Relaxed structures: PtAl with Ga on 1 of 12 Al sites

The cell and atoms relaxed within their starting symmetry. The learned potential PET-MAD chose the sites of any additives.

The crystal (Al11GaPt12), relaxed in r2SCAN:
24
Lattice="6.9029 -0.0001 -0.0001 -3.4515 5.9798 0.0008 -0.0001 0.0011 8.4539" pbc="T T T"
Al 2.8 2.37 0.442
Al -1.726 4.23 0.437
Al 2.376 5.355 0.435
Pt -0.01 5.978 1.293
Al 0.007 1.997 1.501
Pt 4.518 2.622 2.376
Pt 1.726 3.75 2.38
Pt -2.776 5.595 2.376
Ga 5.177 0.254 3.259
Al 2.37 1.379 3.253
Al -0.65 4.358 3.259
Pt 0.007 2.001 4.135
Al 3.454 3.985 4.318
Pt 4.1 1.621 5.211
Pt 1.063 4.592 5.214
Pt -1.726 5.743 5.196
Al 6.252 0.376 6.08
Al 1.726 2.238 6.077
Al -1.077 3.364 6.078
Pt 3.453 3.986 6.943
Al 3.451 0 7.134
Pt 1.067 0.618 8.016
Pt 5.177 1.752 8.024
Pt 0.657 3.606 8.018
